Relaxed structures: amorphous SiO2/HfO2 with an oxide layer of 75% Ge and 25% Tc

Each slab has the added oxide between SiO2 below and HfO2 above. Learned potentials melted, quenched and relaxed it. DFT then relaxed only its middle, for up to 12 steps.

A slab (Ge6Hf24O115Si24Tc2), relaxed in r2SCAN:
171
Lattice="10.5 0 0 0 10.5 0 0 0 30" pbc="T T F"
O 6.931 1.698 5.231
O 6.355 4.455 5.461
O 7.755 9.486 5.456
O 8.863 3.273 5.58
O 6.727 7.056 5.731
O 9.401 7.14 5.818
Si 7.271 3.165 5.875
Si 6.895 0.259 6.033
O 5.298 10.439 6.035
O 0.881 2.665 6.068
O 4.234 6.1 6.146
Si 8.002 7.991 6.117
Si 5.842 5.8 6.276
O 1.516 6.285 6.284
O 3.029 1.208 6.653
Si 10.006 3.238 6.718
O 3.01 3.944 6.676
Si 10.464 6.344 6.825
Si 2.876 5.554 6.869
Si 2.219 2.569 6.987
Si 4.367 0.51 7.239
O 10.113 4.796 7.163
O 7.133 3.147 7.488
O 7.339 0.576 7.592
O 8.03 8.326 7.702
O 6.109 5.636 7.863
O 9.803 2.257 8.036
O 5.075 1.674 8.141
O 10.271 7.116 8.248
O 4.183 9.731 8.201
Si 6.678 1.872 8.359
O 2.779 5.827 8.469
O 1.797 2.549 8.567
Si 8.895 7.682 8.907
Si 0.38 2.892 9.222
Si 6.334 6.41 9.28
O 5.694 7.907 9.382
O 7.939 6.491 9.499
O 0.679 4.462 9.628
Si 4.454 8.939 9.58
O 3.126 8.07 9.746
O 7.095 1.806 9.877
Si 2.007 5.386 9.867
O 9.059 8.71 10.085
O 5.678 5.512 10.459
O 0.127 2.165 10.603
O 1 9.343 10.59
O 3.167 4.656 10.79
O 1.422 6.617 10.774
Si 2.027 8.114 10.908
O 4.526 9.828 10.972
Si 9.997 9.355 11.196
Si 4.685 4.589 11.317
O 5.247 3.073 11.38
O 9.236 0.232 11.522
Ge 6.726 2.115 11.553
Si 9.632 1.777 11.788
O 8.34 2.742 11.915
O 2.765 8.448 12.322
O 6.519 0.69 12.492
O 10.154 8.485 12.54
Si 3.945 9.561 12.51
O 4.787 5.152 12.912
O 10.448 1.764 13.172
O 3.314 0.375 13.302
O 5.114 9.003 13.48
O 6.419 3.273 13.568
O 7.289 5.808 13.941
Si 9.742 8.591 14.101
O 8.127 8.749 14.114
Hf 6.661 10.038 14.084
Tc 6.025 4.779 14.231
Ge 9.795 1.146 14.674
O 10.393 7.244 14.714
Si 3.459 1.014 14.8
O 10.332 9.97 14.812
O 8.03 1.195 14.869
O 5.079 1.24 15.037
O 2.566 2.374 15.017
O 1.241 4.79 15.096
O 10.431 2.411 15.654
Si 1.338 3.257 15.713
Si 0.392 6.072 15.723
O 5.108 5.326 15.756
O 6.892 3.753 15.866
O 3.044 10.405 15.946
O 9.473 5.308 16.135
Hf 6.598 1.759 16.302
O 6.675 10.051 16.266
O 1.06 6.789 16.985
O 4.638 8.224 17.204
O 1.474 3.417 17.302
Ge 5.858 4.543 17.251
O 5.213 2.848 17.491
Ge 2.308 10.297 17.51
Ge 5.943 9.274 17.637
O 0.827 0.645 17.669
Ge 9.052 4.926 17.733
O 7.832 1.793 17.935
O 7.37 5.124 18.073
O 2.461 8.82 18.494
O 5.094 5.412 18.635
O 5.764 0.226 18.718
O 9.553 3.505 18.709
O 10.023 8.78 18.825
O 3.074 0.759 18.858
Hf 1.111 2.295 18.899
O 9.832 6.005 18.893
Hf 0.887 7.372 18.919
Hf 4.29 7.324 18.992
O 6.426 8.237 19.014
O 2.648 6.212 19.198
O 2.931 3.175 19.265
Hf 4.624 2.17 19.484
O 9.673 1.119 19.637
O 6.534 3.13 19.622
Tc 8.178 2.139 19.666
O 0.932 3.613 20.544
Hf 6.166 4.964 20.548
O 4.366 8.727 20.499
Hf 10 9.743 20.505
Hf 2.753 4.717 20.578
Hf 9.857 4.909 20.634
Hf 6.238 9.685 20.565
Hf 2.74 9.986 20.59
O 7.422 1.001 20.792
O 1.223 8.666 20.757
O 1.189 0.797 20.939
O 4.568 3.653 20.942
O 8.117 9.175 20.88
O 4.564 0.792 21.036
O 8.603 3.246 20.972
O 7.969 5.842 21.029
O 0.94 6.104 21.04
O 4.615 6.193 20.993
O 2.781 4.928 22.692
O 6.288 4.931 22.69
O 9.791 4.923 22.69
O 2.787 10.179 22.695
O 6.29 10.18 22.694
O 9.785 10.174 22.692
O 2.788 2.205 22.883
O 6.287 2.206 22.881
O 9.787 2.199 22.886
O 2.788 7.455 22.884
O 6.287 7.456 22.881
O 9.789 7.451 22.883
Hf 1.038 1.086 23.175
Hf 4.537 1.089 23.175
Hf 8.036 1.087 23.177
Hf 1.037 6.334 23.176
Hf 4.536 6.34 23.173
Hf 8.036 6.338 23.171
Hf 2.787 3.672 24.274
Hf 6.287 3.673 24.271
Hf 9.787 3.671 24.275
Hf 2.788 8.921 24.276
Hf 6.288 8.923 24.275
Hf 9.787 8.92 24.275
O 4.535 4.964 24.642
O 8.037 4.965 24.642
O 1.035 10.211 24.647
O 4.537 10.214 24.646
O 1.038 2.521 24.701
O 4.538 2.523 24.701
O 8.034 2.524 24.701
O 1.034 4.962 24.651
O 1.038 7.771 24.703
O 4.538 7.772 24.702
O 8.036 7.772 24.698
O 8.038 10.213 24.651

A slab (Ge6Hf24O115Si24Tc2), relaxed in r2SCAN:
171
Lattice="10.5 0 0 0 10.5 0 0 0 30" pbc="T T F"
O 0.493 5.216 5.18
O 2.573 7.153 5.368
O 10.473 7.84 5.623
O 10.097 2.412 5.784
Si 1.056 6.641 5.806
O 5.292 7.533 5.888
O 3.752 9.564 5.92
O 7.954 8.522 6.033
Si 0.107 3.94 6.172
O 7.368 5.939 6.248
Si 3.743 7.962 6.22
O 5.491 1.182 6.386
Si 6.806 7.455 6.503
O 10.063 10.273 6.51
Si 9.496 8.738 6.575
O 2.925 1.389 6.659
Si 4.159 0.345 6.812
O 8.011 1.134 6.92
Si 9.605 1.288 6.892
O 1.523 3.655 6.876
O 6.892 3.44 7.04
O 9.396 4.462 7.11
Si 6.64 1.864 7.317
Si 7.82 4.749 7.273
O 1.114 6.364 7.398
Si 2.595 2.684 7.55
O 3.295 7.754 7.785
O 3.906 3.559 7.869
O 6.683 7.696 8.115
O 9.544 8.254 8.136
O 5.128 5.672 8.337
O 4.412 10.347 8.348
O 10.08 1.79 8.386
Si 2.109 6.927 8.53
O 7.615 5.301 8.792
O 6.284 1.548 8.883
O 2.072 2.208 8.986
Si 4.027 4.717 8.99
Si 6.416 6.373 9
O 2.709 5.604 9.262
Si 10.26 8.37 9.543
Si 5.135 0.613 9.612
Si 0.575 2.255 9.595
O 1.234 7.717 9.6
O 10.475 9.903 9.878
O 10.492 3.654 10.203
O 4.598 4.148 10.373
O 4.199 1.585 10.512
O 6.339 6.843 10.509
O 9.29 7.78 10.649
O 5.583 9.995 10.702
O 0.755 1.46 10.982
Si 0.356 10.46 11.324
Si 4.308 2.933 11.404
O 8.167 3.763 11.505
Si 9.758 4.092 11.575
O 10.093 5.637 11.748
O 1.645 9.65 11.893
Si 6.431 6.859 12.109
Si 9.44 7.067 12.08
O 9.485 0.015 12.169
O 2.943 3.246 12.194
Si 5.465 9.691 12.306
O 5.626 2.781 12.385
O 5.88 5.446 12.63
O 5.574 8.111 12.597
Ge 6.841 3.999 12.658
O 7.946 6.993 12.669
O 6.8 10.395 12.927
O 10.391 3.453 13.014
O 4 10.063 12.969
O 10.41 7.857 13.054
Si 2.558 9.294 13.219
Si 8.341 0.206 13.302
O 2.892 7.754 13.652
O 8.419 1.713 13.82
Hf 2.061 3.875 13.845
O 7.785 4.227 14.108
O 1.117 5.574 14.336
Ge 9.153 3.179 14.365
Ge 10.45 8.909 14.446
O 8.854 9.68 14.441
O 1.472 9.812 14.381
O 3.529 5 14.481
Ge 2.557 6.464 14.85
O 2.301 2.134 14.934
O 5.772 6.067 15.572
O 9.979 3.214 15.854
O 10.263 8.094 15.977
O 4.487 1.513 16.286
O 2.615 7.016 16.496
Tc 2.936 1.924 16.564
O 7.692 4.235 16.637
Ge 8.774 8.533 16.824
Tc 6.356 5.301 16.92
O 2.08 0.513 16.968
O 7.684 7.147 17.019
O 8.086 10.101 16.972
O 2.735 3.525 17.068
O 5.148 4.249 17.36
Hf 9.448 3.652 17.833
O 8.617 2.056 18.536
Hf 2.272 7.073 18.461
O 9.363 8.24 18.474
O 5.931 1.345 18.576
O 0.643 2.573 18.584
O 8.955 5.498 18.625
O 1.018 5.367 18.683
O 6.39 5.965 18.696
Hf 7.564 0.293 18.799
O 3.292 1.814 18.827
O 1.238 8.845 18.784
Ge 7.943 7.107 18.922
O 3.725 8.517 19.073
O 6.91 8.702 19.094
Hf 2.369 3.776 19.21
O 3.536 5.668 19.196
Hf 2.576 10.35 19.24
O 9.185 0.078 20.113
Hf 5.008 1.857 20.251
Hf 10.136 1.96 20.269
Hf 10.188 5.474 20.346
Hf 10.314 8.837 20.253
Hf 5.318 8.928 20.324
O 9.23 3.691 20.37
Hf 5.192 5.188 20.365
O 3.87 3.579 20.542
O 3.981 0.085 20.602
O 1.15 0.197 20.641
O 8.856 7.13 20.556
O 6.338 3.594 20.719
O 1.07 7.124 20.743
O 6.477 0.161 20.759
O 1.189 3.657 20.823
O 5.896 7.071 20.872
O 5.194 1.883 22.422
O 10.444 1.88 22.418
O 5.194 5.387 22.425
O 10.445 5.381 22.415
O 5.193 8.883 22.425
O 10.443 8.88 22.415
O 2.474 1.879 22.622
O 7.723 1.879 22.609
O 2.475 5.378 22.619
O 7.724 5.379 22.61
O 2.474 8.881 22.62
O 7.72 8.877 22.617
Hf 1.36 0.128 22.903
Hf 6.609 0.129 22.902
Hf 1.361 3.629 22.904
Hf 6.609 3.629 22.9
Hf 1.361 7.129 22.9
Hf 6.606 7.127 22.908
Hf 3.948 1.879 24.01
Hf 9.194 1.877 24.001
Hf 3.946 5.379 24.011
Hf 9.197 5.377 24
Hf 3.946 8.879 24.012
Hf 9.197 8.876 24.001
O 2.802 0.13 24.435
O 5.245 0.132 24.381
O 8.052 0.13 24.424
O 10.493 0.125 24.375
O 2.801 3.63 24.436
O 5.244 3.632 24.377
O 8.05 3.627 24.424
O 10.492 3.632 24.375
O 2.8 7.13 24.431
O 5.243 7.13 24.387
O 8.051 7.125 24.429
O 10.492 7.127 24.372

A slab (Ge6Hf24O115Si24Tc2), relaxed in r2SCAN:
171
Lattice="10.5 0 0 0 10.5 0 0 0 30" pbc="T T F"
O 1.396 0.926 5.272
O 4.021 1.155 5.314
O 2.792 8.955 5.319
O 6.609 2.054 5.468
O 0.823 3.657 5.578
Si 2.76 0.124 5.733
O 9.337 1.757 5.72
O 4.731 3.863 5.843
O 4.261 6.503 5.769
Si 0.438 2.083 5.962
Si 5.057 2.26 6
Si 2.963 7.455 6.15
O 1.676 6.366 6.167
O 9.622 5.495 6.379
Si 7.914 2.068 6.473
Si 0.707 5.04 6.516
Si 5.08 5.308 6.568
O 6.716 5.609 6.58
Si 8.201 5.135 7.149
O 8.079 3.522 7.177
O 2.84 0.066 7.352
O 0.707 1.94 7.544
O 5.08 1.998 7.613
O 3.342 8.028 7.627
O 7.493 1.018 7.663
O 5.368 9.921 7.927
O 1.086 4.467 8.028
O 4.499 5.243 8.097
Si 3.788 9.513 8.12
Si 6.01 0.874 8.342
O 8.447 5.785 8.606
Si 0.792 3.009 8.747
O 9.663 8.079 9.319
O 9.807 2.89 9.474
Si 4.328 5.526 9.638
O 1.292 9.666 9.703
O 9.322 0.23 9.822
Si 8.976 6.697 9.842
O 3.851 9.435 9.757
O 5.95 1.246 9.9
O 1.825 2.467 9.86
O 3.525 6.872 9.985
Si 10.211 9.406 10.059
O 5.828 5.677 10.205
O 3.517 4.374 10.41
Si 9.381 1.713 10.535
O 9.987 5.872 10.811
O 7.79 7.256 10.792
Si 3.92 8.199 10.802
O 7.997 1.914 11.303
Si 6.397 6.688 11.33
Si 1.684 9.631 11.333
Si 6.398 1.707 11.387
Si 1.622 1.981 11.414
O 5.343 7.91 11.536
O 0.045 1.751 11.656
O 0.104 9.239 11.679
O 2.294 0.56 11.768
O 5.896 3.176 11.898
Si 2.926 4.52 11.913
O 2.734 8.526 11.854
O 1.803 5.678 12.024
O 2.296 3.102 12.345
Si 0.204 5.682 12.252
O 5.811 0.547 12.36
O 6.628 5.73 12.618
Si 5.714 4.415 12.917
O 4.156 4.896 12.886
O 10.312 4.304 12.961
O 10.287 6.893 13.283
Si 5.378 0.649 13.938
O 8.098 8.487 14.016
O 4.433 1.971 14.058
O 5.973 4.085 14.485
Ge 10.205 3.73 14.621
Tc 9.6 7.998 14.561
O 6.78 0.891 14.728
O 0.305 2.059 14.672
O 8.459 3.763 14.677
O 0.159 9.277 14.709
O 4.58 9.973 14.73
O 3.348 7.949 15.627
Hf 4.523 3.012 15.681
Ge 7.279 4.443 15.768
O 0.639 4.664 15.769
O 2.258 0.195 15.903
O 3.808 5.142 15.888
Ge 1.338 1.628 16.015
O 7.008 6.22 15.974
O 9.545 7.043 16.008
O 2.589 2.909 16.146
Ge 4.002 10.274 16.459
Hf 7.123 0.414 16.586
O 8.585 9.509 16.566
Tc 3.578 6.669 16.683
O 4.861 1.373 16.778
O 6.05 3.725 16.907
O 8.382 1.864 16.953
O 8.645 4.678 17.126
O 5.606 9.57 17.238
Ge 8.026 6.345 17.423
O 0.567 2.358 17.476
Hf 1.652 4.237 17.475
O 2.103 6.401 17.601
O 4.811 7.017 17.784
O 3.265 9.664 18.029
Hf 9.151 3.019 18.303
Ge 8.936 9.306 18.277
O 8.735 7.532 18.522
O 3.449 3.961 18.702
O 6.934 5.589 18.691
O 0.193 4.526 18.808
O 7.587 10.39 18.804
O 10.481 9.915 18.859
Hf 5.624 3.923 19.014
O 7.234 2.766 19.195
Hf 5.181 9.136 19.279
Hf 2.015 8.807 19.447
O 0.76 7.345 19.78
O 6.57 8.015 20.002
O 9.368 2.168 20.083
O 3.699 8.117 20.058
O 1.722 1.973 20.169
O 5.009 2.476 20.275
Hf 7.256 1.102 20.492
Hf 0.287 5.669 20.496
Hf 0.156 0.746 20.551
Hf 3.166 3.088 20.64
Hf 7.081 6.29 20.585
O 5.564 5.019 20.826
O 5.626 10.418 20.761
O 8.859 5.307 20.947
O 1.957 4.734 21.043
O 1.729 9.962 20.986
O 8.821 10.371 21.084
O 0.139 1.045 22.646
O 3.649 1.045 22.649
O 7.139 1.045 22.649
O 0.143 6.296 22.646
O 3.647 6.293 22.648
O 7.141 6.295 22.648
O 0.143 3.765 22.836
O 3.645 3.764 22.838
O 7.147 3.765 22.84
O 0.139 9.016 22.85
O 3.643 9.015 22.847
O 7.137 9.014 22.848
Hf 1.895 4.879 23.124
Hf 5.396 4.881 23.124
Hf 8.895 4.879 23.126
Hf 1.891 10.127 23.131
Hf 5.391 10.132 23.136
Hf 8.888 10.128 23.133
Hf 0.141 2.292 24.23
Hf 3.643 2.293 24.231
Hf 7.143 2.293 24.233
Hf 0.14 7.538 24.236
Hf 3.641 7.54 24.236
Hf 7.138 7.539 24.237
O 1.891 0.993 24.603
O 5.392 0.997 24.612
O 8.889 0.993 24.605
O 1.892 3.435 24.649
O 1.891 6.24 24.602
O 5.392 6.242 24.606
O 8.892 6.242 24.604
O 5.394 3.439 24.651
O 8.896 3.437 24.655
O 1.891 8.682 24.659
O 5.388 8.686 24.665
O 8.887 8.683 24.66

A slab (Ge6Hf24O115Si24Tc2), relaxed in r2SCAN:
171
Lattice="10.5 0 0 0 10.5 0 0 0 30" pbc="T T F"
O 1.267 0.123 5.333
O 0.49 7.967 5.438
O 6.557 0.323 5.528
O 2.345 2.781 5.505
O 3.813 0.568 5.645
O 9.202 10.196 5.574
O 9.549 5.747 5.826
O 5.148 8.707 5.934
Si 0.176 9.542 5.905
Si 2.338 1.19 5.963
O 1.743 5.409 5.991
O 7.135 4.186 6.151
O 4.388 4.452 6.218
Si 0.481 6.482 6.224
O 7.004 6.656 6.247
Si 5.132 10.328 6.191
Si 2.765 4.144 6.36
Si 8.097 5.47 6.527
Si 7.849 10.387 6.459
Si 6.256 7.944 6.866
Si 5.749 4.013 7.042
O 7.51 8.94 7.129
O 1.971 1.234 7.546
O 0.181 9.492 7.52
O 5.652 2.505 7.596
O 7.8 0.941 7.72
O 5.297 0.058 7.816
O 0.517 6.892 7.798
O 2.685 3.723 7.931
O 8.501 5.274 8.102
O 5.387 7.601 8.196
Si 6.307 1.23 8.368
O 5.978 4.854 8.432
Si 0.326 8.301 8.588
Si 2.272 2.344 8.676
Si 7.349 5.12 9.237
O 0.744 2.357 9.305
O 9.566 8.233 9.617
O 1.639 8.538 9.573
Si 5.699 7.393 9.774
O 6.612 1.456 9.925
O 3.284 2.138 9.898
O 7.045 6.492 10.032
O 7.67 3.901 10.199
O 4.422 6.627 10.435
O 6.072 8.83 10.484
Si 0.081 2.646 10.747
O 10.369 4.237 10.827
Si 7.537 2.44 10.855
O 9.104 1.953 11.02
O 2.49 0.061 11.082
Si 1.844 9.109 11.094
Si 9.677 8.093 11.244
O 2.158 5.42 11.319
Si 2.756 1.603 11.356
O 4.588 4.226 11.504
Si 3.757 5.608 11.524
O 10.264 6.647 11.637
O 0.341 9.142 11.735
O 1.303 2.237 11.79
Si 0.599 5.284 11.803
O 8.247 8.373 11.943
O 2.923 8.317 12.011
Si 6.736 8.984 11.977
O 6.615 2.613 12.181
O 3.964 1.877 12.392
Si 5.085 3.064 12.532
O 6.857 10.463 12.655
O 5.636 8.194 12.876
O 3.97 6.244 13.013
Si 4.064 7.852 13.062
O 0.38 4.722 13.299
O 5.224 3.558 14.05
Ge 7.198 0.433 14.333
O 10.406 7.915 14.337
O 2.751 4.129 14.431
O 3.702 8.527 14.496
O 8.588 1.412 14.585
Ge 1.047 4.061 14.757
O 7.988 9.228 14.766
O 5.866 0.848 15.328
Ge 4.27 4.301 15.316
O 0.515 2.571 15.43
Tc 9.506 8.712 15.483
O 5.038 5.92 15.604
O 7.854 5.682 15.727
O 0.368 5.238 15.948
O 2.397 7.089 15.957
O 10.392 10.099 16.026
O 5.743 8.334 16.245
Tc 4.069 8.252 16.282
Hf 9.508 1.606 16.397
O 5.78 3.686 16.537
Ge 9.264 5.054 16.582
Ge 6.38 5.392 16.65
O 9.22 7.606 16.767
O 8.646 3.407 16.859
O 3.3 4.426 16.921
O 3.548 9.764 16.86
O 7.893 0.547 17.083
Hf 6.045 1.747 17.217
Ge 2.62 6.061 17.326
O 3.975 7.179 17.798
O 4.208 1.793 17.965
O 9.277 5.411 18.31
O 6.703 5.859 18.3
O 9.678 1.774 18.608
O 1.82 5.271 18.635
O 1.816 1.845 18.744
O 7.099 8.86 18.729
O 1.79 9.057 18.706
Hf 3.126 3.438 18.845
Hf 2.971 0.111 18.89
O 7.069 2.091 18.864
O 9.591 8.983 18.888
Hf 8.454 7.327 19.004
Hf 8.501 3.526 19.146
Hf 8.371 0.109 19.188
O 4.691 4.187 19.613
O 4.666 10.127 19.605
O 10.101 3.688 20.338
O 10.005 6.997 20.267
Hf 0.658 8.855 20.303
Hf 0.592 1.854 20.364
Hf 0.828 5.509 20.443
Hf 5.865 5.543 20.381
O 4.822 7.181 20.419
Hf 5.895 8.858 20.384
O 9.999 0.194 20.578
O 2.13 3.651 20.688
O 7.446 4.142 20.658
O 7.401 7.129 20.71
O 2.071 0.199 20.75
O 1.925 7.151 20.842
O 7.31 10.438 20.816
O 0.907 1.922 22.45
O 6.151 5.422 22.44
O 6.154 8.918 22.448
O 6.153 1.928 22.455
O 0.899 5.426 22.453
O 0.9 8.917 22.455
O 3.431 1.921 22.648
O 8.68 1.925 22.643
O 3.425 5.422 22.642
O 3.428 8.92 22.643
O 8.678 5.425 22.652
O 8.679 8.926 22.656
Hf 2.316 0.171 22.934
Hf 7.567 0.175 22.939
Hf 2.315 3.671 22.933
Hf 7.564 3.675 22.933
Hf 2.31 7.172 22.937
Hf 7.566 7.174 22.933
Hf 4.899 1.922 24.038
Hf 10.151 1.924 24.032
Hf 4.901 5.421 24.025
Hf 10.149 5.423 24.041
Hf 4.899 8.919 24.03
Hf 10.151 8.923 24.042
O 0.944 0.173 24.405
O 6.193 0.171 24.406
O 0.944 3.675 24.405
O 6.193 3.678 24.405
O 0.943 7.174 24.415
O 6.192 7.168 24.401
O 3.753 0.17 24.461
O 9.004 0.18 24.467
O 3.753 3.673 24.459
O 9.002 3.672 24.462
O 3.752 7.171 24.457
O 9.001 7.175 24.467

A slab (Ge6Hf24O115Si24Tc2), relaxed in r2SCAN:
171
Lattice="10.5 0 0 0 10.5 0 0 0 30" pbc="T T F"
O 7.506 3.908 5.14
O 5.923 6.235 5.33
O 10.264 2.8 5.417
Si 8.931 3.667 5.926
Si 6.281 4.722 5.901
O 1.143 0.468 6.047
O 4.933 3.802 5.973
O 3.517 6.931 5.958
O 5.306 8.948 5.971
O 2.437 2.69 6.054
O 9.44 5.187 6.236
Si 5.055 7.336 6.195
O 4.754 1.205 6.265
Si 0.943 2.064 6.333
O 1.452 8.335 6.453
Si 3.985 2.627 6.602
O 1.377 5.684 6.778
Si 4.836 10.209 6.93
Si 2.263 7.018 6.962
Si 1.723 9.815 7.032
O 8.547 2.899 7.309
O 6.855 5.044 7.39
O 3.308 9.922 7.357
Si 10.419 5.594 7.457
O 5.298 7.05 7.782
O 0.447 2.175 7.902
O 3.798 2.827 8.207
O 10.167 6.987 8.234
O 5.816 10.239 8.236
Si 6.586 6.3 8.375
O 7.691 7.498 8.44
Si 9.658 3 8.487
O 2.628 7.058 8.542
O 1.031 9.946 8.454
O 10.247 4.505 8.639
Si 9.039 7.566 9.314
Si 4.33 2.633 9.727
O 9.576 9.01 9.737
Si 5.198 10.159 9.763
O 9.271 2.319 9.876
O 6.316 5.714 9.854
Si 0.593 9.546 9.921
Si 3.011 7.741 9.968
O 4.226 8.851 9.97
O 4.348 1.032 10.067
O 5.833 3.176 10.109
O 3.287 3.605 10.512
O 1.66 8.485 10.527
O 6.554 10.052 10.646
O 0.452 0.344 10.833
O 8.578 6.968 10.776
O 3.349 6.442 10.861
Si 6.221 4.523 10.961
Si 10.012 1.611 11.145
Si 3.415 4.939 11.46
O 0.585 2.62 11.782
O 7.623 4.407 11.776
O 4.971 4.809 11.983
O 8.751 1.16 12.073
Ge 7.483 10.459 12.058
Si 7.95 7.439 12.221
O 2.109 4.8 12.411
O 8.329 8.995 12.514
O 6.326 7.357 12.559
Si 0.987 3.719 12.892
O 6.277 0.632 13.127
Si 8.493 4.768 13.139
O 10.058 4.385 13.206
O 8.583 6.389 13.268
O 4.1 6.842 14.06
Si 5.666 7.378 14.063
O 1.676 3.012 14.167
O 0.295 9.766 14.222
O 7.74 3.982 14.322
Ge 5.729 0.131 14.706
O 5.642 8.902 14.686
O 4.709 3.084 14.842
O 3.994 0.485 15.009
O 6.527 6.549 15.149
O 2.487 8.662 15.381
O 8.441 9.44 15.39
Hf 2.954 2.486 15.499
Hf 6.495 3.184 15.569
Ge 3.196 7.061 15.575
Tc 9.943 10.137 15.599
O 9.621 1.415 15.713
O 6.569 1.175 15.807
Si 2.978 10.075 16.015
O 1.895 0.783 16.104
O 1.894 5.939 16.111
O 0.337 3.754 16.499
O 4.338 6.907 16.839
Ge 9.756 2.502 17.12
O 3.164 3.719 17.108
O 5.999 4.45 17.142
Hf 6.324 6.811 17.117
O 0.103 9.461 17.065
O 8.112 3.139 17.162
O 3.737 9.762 17.382
Tc 1.293 4.934 17.64
O 6.742 8.65 17.641
O 0.051 5.961 18.191
O 7.944 5.914 18.252
Ge 7.444 4.21 18.499
O 10.203 1.734 18.578
Hf 4.301 4.504 18.653
O 2.64 5.817 18.724
O 8.523 0.063 18.937
O 1.293 3.709 18.851
O 5.444 6.157 18.921
Ge 7.007 9.724 19.003
O 1.94 0.665 19.118
O 5.548 0.308 19.156
Hf 0.022 9.859 19.216
Hf 3.452 9.886 19.329
O 6.08 3.446 19.4
O 1.696 8.638 19.49
O 8.722 3.906 19.706
O 9.548 8.168 19.659
O 3.702 3.09 20.014
Hf 9.137 6.347 20.12
O 3.954 8.288 20.442
O 6.802 8.702 20.388
Hf 5.487 1.828 20.532
Hf 1.968 2.107 20.52
Hf 9.226 2.072 20.52
Hf 2.268 6.945 20.492
Hf 5.644 7.133 20.635
O 0.131 0.461 20.938
O 0.468 6.004 20.92
O 3.767 0.694 21.004
O 7.341 1.276 20.997
O 3.887 5.793 21.021
O 7.349 5.977 21.019
O 0.354 3.048 21.065
O 2.084 7.067 22.643
O 5.582 7.071 22.642
O 9.088 7.067 22.646
O 2.085 1.819 22.659
O 5.586 1.823 22.659
O 9.086 1.818 22.66
O 2.085 4.537 22.843
O 5.587 4.542 22.846
O 9.089 4.537 22.841
O 9.085 9.791 22.85
O 2.084 9.792 22.85
O 5.587 9.796 22.853
Hf 0.335 0.406 23.142
Hf 3.835 0.406 23.141
Hf 7.337 0.407 23.143
Hf 0.338 5.654 23.125
Hf 3.835 5.653 23.124
Hf 7.339 5.653 23.122
Hf 2.086 3.069 24.241
Hf 5.587 3.071 24.241
Hf 9.088 3.071 24.24
Hf 2.084 8.313 24.232
Hf 5.585 8.313 24.232
Hf 9.085 8.315 24.233
O 0.339 1.772 24.617
O 3.837 1.771 24.616
O 7.337 1.774 24.618
O 0.339 7.018 24.602
O 3.834 7.016 24.6
O 7.334 7.019 24.596
O 0.336 4.216 24.659
O 3.835 4.214 24.657
O 7.339 4.216 24.656
O 0.333 9.459 24.663
O 3.834 9.457 24.661
O 7.336 9.459 24.665
